Relaxed structures from a DFT study of these cases:
- H2 adsorbed on amorphous SiO2 with 4.1 OH per nm², carrying the product of O-H* + Ru(PhEt)(Et-chd) → O-Ru(PhEt)(Et-chd·H)*
- the reaction Ru(PhEt)(Et-chd·H)* + H2 → RuH(PhEt)* + Et-chd·H2 on amorphous SiO2 with 4.1 OH per nm², carrying the product of O-H* + Ru(PhEt)(Et-chd) → O-Ru(PhEt)(Et-chd·H)*
- the reaction Ru(PhEt)(Et-chd·H)* + H2 → RuH(PhEt)(Et-chd·H)* + H* (with that H on an atom that held the fragment) on amorphous SiO2 with 4.1 OH per nm², carrying the product of O-H* + Ru(PhEt)(Et-chd) → O-Ru(PhEt)(Et-chd·H)*
- the reaction Ru(PhEt)(Et-chd·H)* + H2 → Ru(Et-chd·H)(H2)* + PhEt on amorphous SiO2 with 4.1 OH per nm², carrying the product of O-H* + Ru(PhEt)(Et-chd) → O-Ru(PhEt)(Et-chd·H)*

They can include metastable forms and reference structures, such as a clean host or a free molecule. Learned potentials proposed many of the starting structures, and made any amorphous part.

A slab (C16H34O60RuSi29), relaxed in r2SCAN+rVV10 with the first 34 atoms held:
140
Lattice="12.0481 0 0 -0.1842 12.0409 0 0 0 30" pbc="T T F"
H 6.495 8.504 6
H 1.397 2.37 6.221
H 5.891 4.253 6.189
H 11.44 11.547 6.236
O 0.269 11.59 6.618
O 0.771 2.226 6.933
O 8.161 3.645 7.092
H 10.634 4.226 7.212
Si 6.606 3.958 7.436
Si 6.571 8.685 7.449
Si 0.771 0.764 7.654
O 7.192 10.182 7.744
H 2.94 4.14 7.884
Si 9.444 3.98 8.027
O 5.941 2.668 8.148
O 7.549 7.546 8.092
O 5.076 8.57 8.086
O 2.237 0.405 8.21
O 6.488 5.182 8.481
O 9.145 0.083 8.704
O 11.695 0.874 8.784
O 9.067 5.368 8.81
O 3.884 10.753 8.875
O 9.703 2.679 8.951
Si 7.654 6.183 8.968
Si 7.948 10.878 9
Si 3.326 0.06 9.346
Si 10.2 1.178 9.301
Si 4.285 9.267 9.312
O 8.806 9.659 9.647
O 2.968 8.441 9.835
O 6.863 11.426 10.101
O 5.329 9.28 10.562
O 2.308 11.819 10.685
Si 3.032 4.298 9.332
O 3.043 5.895 9.455
O 4.467 1.162 9.659
Si 5.366 2.506 9.657
O 4.399 3.744 9.997
O 1.827 3.601 10.163
O 7.324 6.414 10.539
Si 2.854 7.018 10.57
O 6.566 2.584 10.746
O 10.377 1.112 10.901
Si 9.188 9.469 11.221
O 1.409 6.766 11.263
O 11.752 3.3 11.549
O 10.657 10.026 11.539
O 4.132 7.034 11.586
O 9.055 3.189 11.747
Si 1.319 3.328 11.679
O 9.007 7.952 11.708
Si 7.111 11.495 11.703
Si 7.635 2.416 11.948
Si 10.472 2.388 11.906
Si 4.971 8.4 11.912
O 8.017 0.848 12.025
Si 7.667 7.07 11.974
Si 2.004 0.284 12.141
O 8.142 10.331 12.106
O 1.961 1.922 12.224
O 0.326 11.803 12.403
O 6.411 7.981 12.495
O 1.728 4.584 12.655
O 5.863 11.378 12.726
Si 1.19 6.133 12.751
O 4.003 9.268 12.865
Si 11.379 10.626 12.857
O 7.945 6.039 13.178
O 2.775 11.631 13.26
O 10.727 1.878 13.407
O 7.047 2.765 13.4
O 11.743 6.139 13.369
O 0.167 9.378 13.455
H 5.519 4.563 13.692
O 1.968 7.238 13.673
O 10.286 11.313 13.876
Si 3.385 10.289 13.957
H 4.399 2.4 14.159
Si 1.158 8.479 14.382
H 8.023 10.448 14.437
Si 5.961 11.334 14.377
Si 10.243 0.784 14.491
C 4.799 4.511 14.498
Si 8.309 6.417 14.744
O 9.749 7.186 14.727
Si 7.292 2.002 14.843
C 4.168 3.26 14.774
O 6.216 0.789 14.946
O 8.725 1.192 14.875
Si 11.232 6.57 14.883
O 2.295 9.515 14.882
O 7.161 10.344 14.86
O 4.582 10.721 14.94
H 5.031 6.578 15.083
H 1.773 1.737 15.182
H 7.171 8.338 15.167
C 4.545 5.633 15.278
O 7.196 7.396 15.391
O 0.198 7.731 15.451
O 8.532 5.093 15.617
O 11.187 0.81 15.806
H 3.225 1 15.817
C 3.234 3.112 15.82
H 7.886 4.313 15.753
O 11.254 5.303 15.884
C 2.509 1.809 15.993
O 7.087 3.086 15.973
H 10.348 4.961 16.009
H 11.115 1.565 16.393
C 3.744 5.447 16.427
Ru 5.214 3.844 16.691
C 3.054 4.223 16.679
H 3.591 6.278 17.101
H 1.315 0.639 17.345
C 1.804 1.611 17.326
H 1.037 2.373 17.489
H 2.394 4.154 17.532
H 7.256 1.408 17.709
H 4.751 1.393 17.86
H 8.371 3.42 18.023
C 5.317 2.281 18.149
H 6.988 5.474 18.135
H 2.504 1.659 18.16
C 6.543 4.501 18.332
C 6.769 2.003 18.48
C 7.485 3.363 18.654
C 5.231 4.47 18.833
H 4.921 6.589 18.8
H 3.471 5.657 19.2
H 3.647 3.106 19.312
C 4.74 3.114 19.285
C 4.555 5.711 19.34
H 6.815 1.422 19.411
H 7.825 3.496 19.689
H 5.097 2.82 20.288
C 4.85 5.877 20.834
H 5.925 5.952 21.01
H 4.377 6.781 21.221
H 4.473 5.029 21.408

A slab (C16H36O60RuSi29), relaxed in r2SCAN+rVV10 with the first 34 atoms held:
142
Lattice="12.0481 0 0 -0.1842 12.0409 0 0 0 30" pbc="T T F"
H 6.495 8.504 6
H 1.397 2.37 6.221
H 5.891 4.253 6.189
H 11.44 11.547 6.236
O 0.269 11.59 6.618
O 0.771 2.226 6.933
O 8.161 3.645 7.092
H 10.634 4.226 7.212
Si 6.606 3.958 7.436
Si 6.571 8.685 7.449
Si 0.771 0.764 7.654
O 7.192 10.182 7.744
H 2.94 4.14 7.884
Si 9.444 3.98 8.027
O 5.941 2.668 8.148
O 7.549 7.546 8.092
O 5.076 8.57 8.086
O 2.237 0.405 8.21
O 6.488 5.182 8.481
O 9.145 0.083 8.704
O 11.695 0.874 8.784
O 9.067 5.368 8.81
O 3.884 10.753 8.875
O 9.703 2.679 8.951
Si 7.654 6.183 8.968
Si 7.948 10.878 9
Si 3.326 0.06 9.346
Si 10.2 1.178 9.301
Si 4.285 9.267 9.312
O 8.806 9.659 9.647
O 2.968 8.441 9.835
O 6.863 11.426 10.101
O 5.329 9.28 10.562
O 2.308 11.819 10.685
Si 3.034 4.299 9.331
O 3.049 5.895 9.454
O 4.468 1.162 9.658
Si 5.367 2.505 9.657
O 4.4 3.742 9.998
O 1.828 3.604 10.162
O 7.323 6.414 10.539
Si 2.855 7.017 10.569
O 6.567 2.579 10.745
O 10.381 1.113 10.901
Si 9.187 9.469 11.222
O 1.408 6.763 11.256
O 11.752 3.303 11.549
O 10.653 10.03 11.542
O 4.13 7.035 11.587
O 9.055 3.19 11.741
Si 1.319 3.331 11.679
O 9.008 7.951 11.708
Si 7.111 11.494 11.703
Si 7.64 2.411 11.945
Si 10.473 2.39 11.905
Si 4.97 8.401 11.912
O 8.025 0.843 12.021
Si 7.666 7.07 11.974
Si 2.003 0.287 12.14
O 8.137 10.326 12.107
O 1.961 1.924 12.222
O 0.324 11.806 12.404
O 6.409 7.98 12.496
O 1.728 4.587 12.654
Si 1.189 6.136 12.746
O 5.864 11.384 12.727
O 4.004 9.272 12.864
Si 11.372 10.634 12.86
O 7.944 6.039 13.177
O 2.773 11.634 13.261
O 10.721 1.884 13.408
O 7.052 2.757 13.396
O 11.742 6.14 13.366
H 5.511 4.466 13.527
O 0.159 9.387 13.464
O 1.964 7.247 13.664
O 10.277 11.323 13.875
Si 3.384 10.292 13.956
H 4.379 2.347 14.155
C 4.792 4.476 14.333
Si 1.154 8.484 14.381
H 8.02 10.441 14.43
Si 5.962 11.337 14.379
Si 10.237 0.793 14.496
C 4.151 3.254 14.701
Si 8.314 6.408 14.743
O 9.752 7.182 14.728
Si 7.285 2.009 14.847
H 5.042 6.577 14.767
O 8.724 1.207 14.889
Si 11.236 6.568 14.882
O 2.295 9.517 14.881
O 7.16 10.344 14.86
O 4.582 10.722 14.94
O 6.216 0.789 14.952
C 4.548 5.652 15.029
H 1.75 1.778 15.187
H 7.178 8.323 15.19
O 7.203 7.38 15.406
O 0.201 7.729 15.451
O 8.548 5.076 15.602
C 3.206 3.193 15.746
H 7.889 4.307 15.743
O 11.189 0.812 15.804
H 3.176 1.087 15.925
O 11.264 5.299 15.881
C 2.464 1.915 16.009
O 7.058 3.102 15.963
H 10.359 4.949 16
C 3.739 5.561 16.183
H 11.128 1.567 16.393
C 3.03 4.368 16.517
Ru 5.182 3.965 16.586
H 3.59 6.442 16.791
C 1.72 1.842 17.333
H 1.233 0.873 17.43
H 0.952 2.617 17.4
H 2.359 4.372 17.365
H 3.552 10.862 17.475
H 7.145 1.585 17.829
H 6.976 5.67 17.913
H 4.64 1.639 17.955
H 8.313 3.583 18.012
H 3.255 11.042 18.132
H 2.395 1.967 18.18
C 5.226 2.533 18.175
C 6.505 4.729 18.187
H 4.93 6.887 18.44
C 6.666 2.248 18.546
C 7.412 3.6 18.623
C 5.187 4.774 18.669
H 3.454 6.031 18.909
C 4.538 6.071 19.054
H 3.563 3.494 19.24
C 4.656 3.473 19.228
H 6.687 1.74 19.521
H 7.732 3.812 19.651
H 4.993 3.259 20.257
C 4.825 6.367 20.53
H 5.899 6.432 20.71
H 4.372 7.315 20.825
H 4.421 5.586 21.176

A slab (C16H36O60RuSi29), relaxed in r2SCAN+rVV10 with the first 34 atoms held:
142
Lattice="12.0481 0 0 -0.1842 12.0409 0 0 0 30" pbc="T T F"
H 6.495 8.504 6
H 1.397 2.37 6.221
H 5.891 4.253 6.189
H 11.44 11.547 6.236
O 0.269 11.59 6.618
O 0.771 2.226 6.933
O 8.161 3.645 7.092
H 10.634 4.226 7.212
Si 6.606 3.958 7.436
Si 6.571 8.685 7.449
Si 0.771 0.764 7.654
O 7.192 10.182 7.744
H 2.94 4.14 7.884
Si 9.444 3.98 8.027
O 5.941 2.668 8.148
O 7.549 7.546 8.092
O 5.076 8.57 8.086
O 2.237 0.405 8.21
O 6.488 5.182 8.481
O 9.145 0.083 8.704
O 11.695 0.874 8.784
O 9.067 5.368 8.81
O 3.884 10.753 8.875
O 9.703 2.679 8.951
Si 7.654 6.183 8.968
Si 7.948 10.878 9
Si 3.326 0.06 9.346
Si 10.2 1.178 9.301
Si 4.285 9.267 9.312
O 8.806 9.659 9.647
O 2.968 8.441 9.835
O 6.863 11.426 10.101
O 5.329 9.28 10.562
O 2.308 11.819 10.685
Si 3.03 4.296 9.332
O 3.042 5.893 9.452
O 4.468 1.162 9.658
Si 5.366 2.506 9.658
O 4.397 3.743 9.998
O 1.825 3.6 10.164
O 7.322 6.419 10.537
Si 2.853 7.016 10.567
O 6.562 2.583 10.751
O 10.376 1.109 10.902
Si 9.187 9.474 11.223
O 1.406 6.766 11.255
O 11.754 3.29 11.559
O 4.132 7.03 11.581
O 10.65 10.039 11.55
O 9.055 3.188 11.735
Si 1.321 3.326 11.682
O 9.007 7.955 11.71
Si 7.106 11.494 11.703
Si 7.637 2.417 11.949
Si 10.468 2.384 11.91
Si 4.968 8.398 11.91
O 8.01 0.846 12.033
Si 7.667 7.072 11.971
Si 2.005 0.285 12.14
O 8.137 10.331 12.108
O 1.969 1.922 12.225
O 0.324 11.813 12.41
O 6.407 7.979 12.499
O 1.726 4.588 12.651
Si 1.185 6.136 12.743
O 5.855 11.368 12.719
O 3.995 9.258 12.864
Si 11.369 10.643 12.869
O 7.943 6.034 13.167
O 2.777 11.622 13.252
O 10.699 1.883 13.417
O 7.066 2.778 13.404
O 11.737 6.139 13.361
H 5.22 3.977 13.517
O 0.152 9.392 13.47
O 1.957 7.246 13.664
O 10.282 11.333 13.892
Si 3.381 10.281 13.956
C 4.609 4.228 14.373
H 5.193 6.312 14.369
Si 1.147 8.483 14.381
H 8.017 10.454 14.437
Si 5.952 11.336 14.371
Si 10.216 0.801 14.514
H 3.928 2.182 14.623
Si 8.314 6.375 14.736
O 9.745 7.16 14.735
O 6.181 0.799 14.92
O 8.698 1.205 14.905
Si 7.259 2.012 14.852
C 4.62 5.535 14.852
Si 11.235 6.559 14.88
O 2.289 9.513 14.883
O 7.157 10.36 14.866
O 4.581 10.705 14.937
C 3.874 3.189 15.013
H 7.166 8.273 15.206
H 2.151 0.843 15.325
O 7.197 7.33 15.421
O 0.194 7.725 15.45
O 8.56 5.026 15.566
H 7.881 4.281 15.732
O 11.146 0.85 15.84
O 11.279 5.289 15.878
O 7.016 3.087 15.982
H 10.384 4.913 15.982
C 3.062 3.469 16.135
C 3.95 5.777 16.069
C 2.425 1.006 16.367
H 3.475 0.732 16.488
H 10.912 1.499 16.506
H 1.141 2.729 16.528
H 4.001 6.76 16.516
Ru 5.193 4.064 16.627
C 3.122 4.779 16.666
C 2.171 2.447 16.778
H 1.818 0.327 16.966
H 2.546 5.016 17.552
H 5.163 11.014 17.642
H 7.167 5.737 17.745
H 7.025 1.68 17.947
H 2.256 2.557 17.864
H 8.357 3.578 17.986
C 6.641 4.862 18.117
H 5.624 11.409 18.071
H 4.537 1.921 18.221
H 5.284 7.148 18.228
C 5.203 2.777 18.331
C 7.476 3.705 18.614
C 5.351 5.051 18.633
C 6.634 2.409 18.655
H 3.741 6.482 18.781
C 4.826 6.429 18.913
C 4.747 3.845 19.318
H 3.659 3.943 19.364
H 7.838 3.966 19.617
H 6.675 1.953 19.654
H 5.108 3.692 20.35
C 5.165 6.818 20.356
H 6.244 6.795 20.518
H 4.809 7.826 20.573
H 4.702 6.136 21.069

A slab (C16H34O60RuSi29), relaxed in r2SCAN+rVV10 with the first 34 atoms held:
140
Lattice="12.0481 0 0 -0.1842 12.0409 0 0 0 30" pbc="T T F"
H 6.495 8.504 6
H 1.397 2.37 6.221
H 5.891 4.253 6.189
H 11.44 11.547 6.236
O 0.269 11.59 6.618
O 0.771 2.226 6.933
O 8.161 3.645 7.092
H 10.634 4.226 7.212
Si 6.606 3.958 7.436
Si 6.571 8.685 7.449
Si 0.771 0.764 7.654
O 7.192 10.182 7.744
H 2.94 4.14 7.884
Si 9.444 3.98 8.027
O 5.941 2.668 8.148
O 7.549 7.546 8.092
O 5.076 8.57 8.086
O 2.237 0.405 8.21
O 6.488 5.182 8.481
O 9.145 0.083 8.704
O 11.695 0.874 8.784
O 9.067 5.368 8.81
O 3.884 10.753 8.875
O 9.703 2.679 8.951
Si 7.654 6.183 8.968
Si 7.948 10.878 9
Si 3.326 0.06 9.346
Si 10.2 1.178 9.301
Si 4.285 9.267 9.312
O 8.806 9.659 9.647
O 2.968 8.441 9.835
O 6.863 11.426 10.101
O 5.329 9.28 10.562
O 2.308 11.819 10.685
Si 3.031 4.298 9.331
O 3.042 5.894 9.454
O 4.467 1.163 9.658
Si 5.366 2.507 9.658
O 4.398 3.744 9.998
O 1.825 3.599 10.158
O 7.322 6.416 10.538
Si 2.852 7.018 10.568
O 6.559 2.586 10.756
O 10.372 1.108 10.902
Si 9.187 9.471 11.222
O 1.404 6.768 11.255
O 11.747 3.295 11.539
O 10.652 10.031 11.544
O 4.13 7.033 11.583
O 9.051 3.189 11.74
Si 1.313 3.327 11.674
O 9.006 7.952 11.71
Si 7.108 11.494 11.703
Si 10.467 2.387 11.903
Si 4.97 8.399 11.911
O 8.011 0.847 12.029
Si 7.634 2.417 11.955
Si 7.667 7.069 11.973
Si 2.001 0.286 12.139
O 8.139 10.33 12.108
O 1.959 1.923 12.22
O 0.322 11.808 12.399
O 6.407 7.975 12.498
O 1.712 4.587 12.646
Si 1.178 6.136 12.742
O 5.859 11.371 12.724
O 4.002 9.263 12.868
Si 11.376 10.633 12.86
H 5.352 4.596 13.244
O 7.946 6.029 13.169
O 2.769 11.625 13.256
O 10.719 1.884 13.407
O 7.062 2.767 13.412
O 11.731 6.146 13.359
O 0.163 9.384 13.456
O 1.956 7.241 13.664
O 10.293 11.32 13.888
H 4.413 2.398 13.958
Si 3.38 10.286 13.957
C 4.691 4.55 14.098
Si 1.15 8.48 14.38
H 8.015 10.428 14.443
Si 5.959 11.326 14.375
Si 10.253 0.792 14.502
C 4.156 3.291 14.516
H 4.945 6.618 14.636
Si 8.31 6.375 14.739
O 9.739 7.167 14.736
O 6.221 0.781 14.94
O 8.734 1.187 14.893
Si 7.299 1.995 14.85
C 4.466 5.679 14.874
Si 11.229 6.565 14.879
O 2.291 9.51 14.882
O 7.15 10.328 14.86
O 4.577 10.72 14.939
H 1.76 1.748 15.202
H 7.151 8.268 15.205
O 7.186 7.324 15.418
O 0.189 7.731 15.447
H 3.316 1.053 15.6
C 3.268 3.163 15.612
O 8.564 5.041 15.59
O 11.213 0.835 15.805
H 7.927 4.26 15.756
C 2.613 1.839 15.887
O 11.268 5.293 15.875
O 7.084 3.062 15.996
H 10.367 4.931 15.986
C 3.7 5.549 16.071
Ru 5.186 4.016 16.293
H 11.15 1.602 16.379
C 3.064 4.327 16.409
H 3.587 6.404 16.729
C 2.134 1.612 17.312
H 2.469 4.276 17.312
H 6.224 5.116 17.274
H 1.684 0.623 17.398
H 1.377 2.343 17.609
H 7.958 1.626 17.738
H 5.674 1.18 18.043
H 2.962 1.676 18.02
H 8.053 6.425 18.009
C 5.355 3.3 18.243
C 6.124 4.568 18.348
H 10.276 5.354 18.5
C 6.033 2.007 18.664
C 7.566 2.004 18.687
H 4.373 3.377 18.709
C 7.565 4.511 18.763
C 8.181 3.341 18.935
H 5.586 5.36 18.876
C 8.211 5.856 18.935
H 9.224 3.343 19.24
C 9.691 5.85 19.277
H 10.064 6.87 19.367
H 7.912 1.3 19.45
H 5.683 1.789 19.681
H 7.657 6.41 19.706
H 9.882 5.34 20.224

A slab (C8H22O60RuSi29), relaxed in r2SCAN+rVV10 with the first 34 atoms held:
120
Lattice="12.0481 0 0 -0.1842 12.0409 0 0 0 30" pbc="T T F"
H 6.495 8.504 6
H 1.397 2.37 6.221
H 5.891 4.253 6.189
H 11.44 11.547 6.236
O 0.269 11.59 6.618
O 0.771 2.226 6.933
O 8.161 3.645 7.092
H 10.634 4.226 7.212
Si 6.606 3.958 7.436
Si 6.571 8.685 7.449
Si 0.771 0.764 7.654
O 7.192 10.182 7.744
H 2.94 4.14 7.884
Si 9.444 3.98 8.027
O 5.941 2.668 8.148
O 7.549 7.546 8.092
O 5.076 8.57 8.086
O 2.237 0.405 8.21
O 6.488 5.182 8.481
O 9.145 0.083 8.704
O 11.695 0.874 8.784
O 9.067 5.368 8.81
O 3.884 10.753 8.875
O 9.703 2.679 8.951
Si 7.654 6.183 8.968
Si 7.948 10.878 9
Si 3.326 0.06 9.346
Si 10.2 1.178 9.301
Si 4.285 9.267 9.312
O 8.806 9.659 9.647
O 2.968 8.441 9.835
O 6.863 11.426 10.101
O 5.329 9.28 10.562
O 2.308 11.819 10.685
Si 3.028 4.297 9.33
O 3.038 5.893 9.454
O 4.468 1.163 9.659
Si 5.366 2.508 9.661
O 4.395 3.744 9.998
O 1.821 3.596 10.155
O 7.321 6.415 10.538
Si 2.852 7.017 10.568
O 6.551 2.592 10.77
O 10.364 1.102 10.902
Si 9.191 9.471 11.22
O 1.405 6.769 11.256
O 11.742 3.288 11.538
O 10.66 10.024 11.537
O 4.132 7.03 11.58
O 9.049 3.184 11.745
Si 1.308 3.323 11.669
O 9.005 7.954 11.709
Si 7.106 11.49 11.703
Si 10.463 2.379 11.907
Si 4.966 8.4 11.91
O 7.993 0.848 12.046
Si 7.628 2.421 11.97
Si 7.665 7.072 11.972
Si 2.002 0.283 12.14
O 8.148 10.336 12.105
O 1.957 1.921 12.218
O 0.323 11.803 12.399
O 6.405 7.978 12.496
O 1.711 4.583 12.641
Si 1.18 6.134 12.742
O 5.854 11.344 12.715
O 3.989 9.261 12.86
Si 11.379 10.625 12.856
H 5.26 4.58 13.141
O 7.942 6.035 13.17
O 2.772 11.629 13.26
O 10.72 1.874 13.408
O 7.078 2.783 13.436
O 11.732 6.142 13.357
O 0.166 9.376 13.45
O 1.961 7.232 13.67
H 4.224 2.422 13.91
O 10.289 11.312 13.878
C 4.657 4.559 14.038
Si 3.379 10.283 13.956
Si 1.153 8.475 14.38
H 8.024 10.429 14.44
Si 5.961 11.31 14.367
Si 10.257 0.781 14.504
C 4.06 3.332 14.478
H 5.144 6.559 14.647
Si 8.306 6.399 14.737
O 9.744 7.166 14.736
O 6.228 0.77 14.91
O 8.745 1.189 14.91
Si 7.306 1.98 14.862
C 4.584 5.66 14.866
Si 11.232 6.561 14.878
O 2.29 9.509 14.88
O 7.158 10.317 14.851
O 4.581 10.706 14.935
H 1.593 1.94 15.178
H 7.167 8.31 15.203
O 7.187 7.362 15.397
O 0.191 7.727 15.445
H 3.098 1.169 15.634
C 3.162 3.276 15.595
O 8.536 5.064 15.597
O 11.224 0.805 15.8
H 7.894 4.312 15.758
C 2.431 1.999 15.885
O 11.278 5.286 15.868
O 7.048 3.024 16.031
H 10.384 4.93 16.015
C 3.89 5.548 16.114
Ru 5.133 3.799 16.21
H 11.127 1.522 16.429
C 3.075 4.431 16.415
H 3.941 6.369 16.82
C 1.912 1.845 17.305
H 2.504 4.413 17.331
H 1.455 0.863 17.428
H 1.157 2.598 17.541
H 5.013 2.795 17.45
H 2.724 1.939 18.028

A slab (C16H36O60RuSi29), relaxed in r2SCAN+rVV10 with the first 34 atoms held:
142
Lattice="12.0481 0 0 -0.1842 12.0409 0 0 0 30" pbc="T T F"
H 6.495 8.504 6
H 1.397 2.37 6.221
H 5.891 4.253 6.189
H 11.44 11.547 6.236
O 0.269 11.59 6.618
O 0.771 2.226 6.933
O 8.161 3.645 7.092
H 10.634 4.226 7.212
Si 6.606 3.958 7.436
Si 6.571 8.685 7.449
Si 0.771 0.764 7.654
O 7.192 10.182 7.744
H 2.94 4.14 7.884
Si 9.444 3.98 8.027
O 5.941 2.668 8.148
O 7.549 7.546 8.092
O 5.076 8.57 8.086
O 2.237 0.405 8.21
O 6.488 5.182 8.481
O 9.145 0.083 8.704
O 11.695 0.874 8.784
O 9.067 5.368 8.81
O 3.884 10.753 8.875
O 9.703 2.679 8.951
Si 7.654 6.183 8.968
Si 7.948 10.878 9
Si 3.326 0.06 9.346
Si 10.2 1.178 9.301
Si 4.285 9.267 9.312
O 8.806 9.659 9.647
O 2.968 8.441 9.835
O 6.863 11.426 10.101
O 5.329 9.28 10.562
O 2.308 11.819 10.685
Si 3.032 4.299 9.332
O 3.044 5.895 9.456
O 4.467 1.162 9.659
Si 5.366 2.506 9.657
O 4.399 3.744 9.997
O 1.827 3.601 10.163
O 7.324 6.414 10.539
Si 2.854 7.018 10.571
O 6.566 2.584 10.746
O 10.377 1.112 10.901
Si 9.188 9.469 11.221
O 1.409 6.767 11.264
O 11.751 3.302 11.548
O 10.657 10.024 11.54
O 4.131 7.035 11.588
O 9.055 3.19 11.747
Si 1.318 3.33 11.679
O 9.007 7.951 11.709
Si 7.111 11.495 11.702
Si 7.635 2.417 11.949
Si 10.472 2.389 11.905
Si 4.971 8.401 11.913
O 8.017 0.848 12.026
Si 7.667 7.069 11.974
Si 2.001 0.285 12.139
O 8.142 10.331 12.106
O 1.959 1.922 12.224
O 0.323 11.804 12.399
O 6.411 7.981 12.496
O 1.728 4.585 12.655
O 5.863 11.379 12.724
Si 1.19 6.134 12.752
O 4.004 9.27 12.867
Si 11.378 10.626 12.857
O 7.945 6.038 13.178
O 2.769 11.631 13.259
O 10.728 1.878 13.406
O 7.05 2.766 13.402
O 11.744 6.14 13.371
O 0.168 9.38 13.456
H 5.505 4.542 13.703
O 1.969 7.239 13.674
O 10.286 11.313 13.876
Si 3.383 10.291 13.956
H 4.388 2.376 14.168
Si 1.159 8.48 14.383
H 8.016 10.437 14.433
Si 5.96 11.335 14.376
Si 10.245 0.784 14.491
C 4.785 4.488 14.51
Si 8.309 6.414 14.744
O 9.749 7.184 14.729
Si 7.296 2.003 14.844
C 4.157 3.235 14.785
O 6.222 0.788 14.946
O 8.73 1.195 14.877
Si 11.233 6.57 14.885
O 2.296 9.516 14.884
O 7.154 10.338 14.857
O 4.576 10.733 14.938
H 5.016 6.554 15.096
H 1.761 1.715 15.194
H 7.16 8.331 15.158
C 4.532 5.609 15.292
O 7.194 7.392 15.391
O 0.199 7.732 15.453
O 8.531 5.091 15.619
O 11.192 0.809 15.803
H 3.214 0.973 15.821
C 3.225 3.085 15.832
H 7.884 4.311 15.756
O 11.256 5.303 15.887
C 2.5 1.782 16.003
O 7.087 3.085 15.974
H 10.351 4.96 16.012
H 11.122 1.565 16.39
C 3.733 5.421 16.442
Ru 5.206 3.82 16.699
C 3.045 4.195 16.692
H 5.183 8.277 16.916
H 4.572 8.703 16.926
H 3.582 6.251 17.117
C 1.8 1.578 17.337
H 1.306 0.608 17.352
H 1.038 2.343 17.51
H 2.388 4.124 17.548
H 7.265 1.39 17.691
H 4.76 1.354 17.842
H 8.365 3.407 18.03
C 5.319 2.242 18.14
H 2.503 1.616 18.169
H 6.966 5.448 18.165
C 6.528 4.47 18.349
C 6.773 1.972 18.468
C 7.479 3.336 18.659
C 5.215 4.423 18.848
H 4.886 6.539 18.842
H 3.443 5.59 19.223
H 3.644 3.042 19.314
C 4.736 3.057 19.286
H 6.823 1.38 19.392
C 4.527 5.651 19.368
H 7.815 3.459 19.696
H 5.096 2.756 20.285
C 4.815 5.8 20.866
H 5.888 5.877 21.047
H 4.336 6.696 21.261
H 4.44 4.943 21.428

A slab (C16H36O60RuSi29), relaxed in r2SCAN+rVV10 with the first 34 atoms held:
142
Lattice="12.0481 0 0 -0.1842 12.0409 0 0 0 30" pbc="T T F"
H 6.495 8.504 6
H 1.397 2.37 6.221
H 5.891 4.253 6.189
H 11.44 11.547 6.236
O 0.269 11.59 6.618
O 0.771 2.226 6.933
O 8.161 3.645 7.092
H 10.634 4.226 7.212
Si 6.606 3.958 7.436
Si 6.571 8.685 7.449
Si 0.771 0.764 7.654
O 7.192 10.182 7.744
H 2.94 4.14 7.884
Si 9.444 3.98 8.027
O 5.941 2.668 8.148
O 7.549 7.546 8.092
O 5.076 8.57 8.086
O 2.237 0.405 8.21
O 6.488 5.182 8.481
O 9.145 0.083 8.704
O 11.695 0.874 8.784
O 9.067 5.368 8.81
O 3.884 10.753 8.875
O 9.703 2.679 8.951
Si 7.654 6.183 8.968
Si 7.948 10.878 9
Si 3.326 0.06 9.346
Si 10.2 1.178 9.301
Si 4.285 9.267 9.312
O 8.806 9.659 9.647
O 2.968 8.441 9.835
O 6.863 11.426 10.101
O 5.329 9.28 10.562
O 2.308 11.819 10.685
Si 3.03 4.297 9.332
O 3.043 5.893 9.452
O 4.468 1.162 9.658
Si 5.366 2.506 9.658
O 4.397 3.742 9.998
O 1.825 3.601 10.164
O 7.322 6.419 10.537
Si 2.854 7.016 10.567
O 6.562 2.583 10.751
O 10.376 1.108 10.902
Si 9.187 9.474 11.223
O 1.406 6.765 11.254
O 11.754 3.289 11.558
O 4.132 7.03 11.581
O 10.649 10.04 11.55
O 9.056 3.189 11.733
Si 1.321 3.326 11.682
O 9.007 7.955 11.71
Si 7.106 11.494 11.703
Si 7.638 2.417 11.949
Si 10.468 2.384 11.909
Si 4.968 8.399 11.91
O 8.011 0.846 12.033
Si 7.666 7.072 11.971
Si 2.004 0.285 12.14
O 8.136 10.33 12.108
O 1.97 1.922 12.226
O 0.323 11.813 12.41
O 6.407 7.979 12.498
O 1.725 4.588 12.652
Si 1.184 6.136 12.743
O 5.854 11.368 12.719
O 3.996 9.259 12.864
Si 11.368 10.644 12.869
O 7.942 6.033 13.166
O 2.776 11.621 13.252
O 10.698 1.883 13.418
O 7.069 2.778 13.404
O 11.736 6.139 13.36
H 5.223 3.965 13.505
O 0.151 9.392 13.47
O 1.956 7.247 13.663
O 10.281 11.334 13.892
Si 3.38 10.282 13.956
H 5.199 6.304 14.342
C 4.61 4.222 14.356
Si 1.146 8.483 14.381
H 8.014 10.45 14.43
Si 5.951 11.337 14.371
Si 10.215 0.801 14.514
H 3.926 2.179 14.617
Si 8.312 6.374 14.736
O 9.744 7.159 14.735
C 4.623 5.531 14.829
O 6.181 0.799 14.92
O 8.698 1.206 14.908
Si 7.259 2.013 14.853
Si 11.234 6.559 14.879
O 2.289 9.512 14.883
O 7.157 10.36 14.864
O 4.58 10.707 14.938
C 3.872 3.188 15
H 7.164 8.271 15.207
H 2.176 0.847 15.318
O 7.195 7.327 15.42
O 0.192 7.726 15.449
O 8.559 5.024 15.566
H 7.88 4.28 15.732
O 11.147 0.85 15.84
O 11.278 5.288 15.877
O 7.012 3.088 15.981
H 10.383 4.914 15.981
C 3.949 5.782 16.042
C 3.056 3.477 16.117
C 2.418 1.016 16.367
H 3.463 0.739 16.523
H 10.916 1.502 16.504
H 1.13 2.739 16.491
H 4.001 6.768 16.484
Ru 5.185 4.07 16.614
C 3.116 4.79 16.64
C 2.157 2.461 16.759
H 1.79 0.344 16.952
H 2.537 5.033 17.522
H 5.122 11.002 17.646
H 7.155 5.746 17.737
H 2.227 2.583 17.845
H 7.009 1.688 17.955
H 8.342 3.587 17.99
C 6.627 4.873 18.109
H 5.568 11.357 18.124
H 4.52 1.933 18.215
H 5.273 7.16 18.203
C 5.186 2.789 18.324
C 7.459 3.716 18.614
C 5.335 5.065 18.618
C 6.615 2.421 18.657
H 3.725 6.498 18.749
C 4.809 6.445 18.888
C 4.726 3.862 19.303
H 3.637 3.961 19.343
H 7.817 3.981 19.617
H 6.65 1.971 19.659
H 5.08 3.713 20.338
C 5.139 6.841 20.331
H 6.216 6.818 20.501
H 4.781 7.849 20.541
H 4.669 6.161 21.045
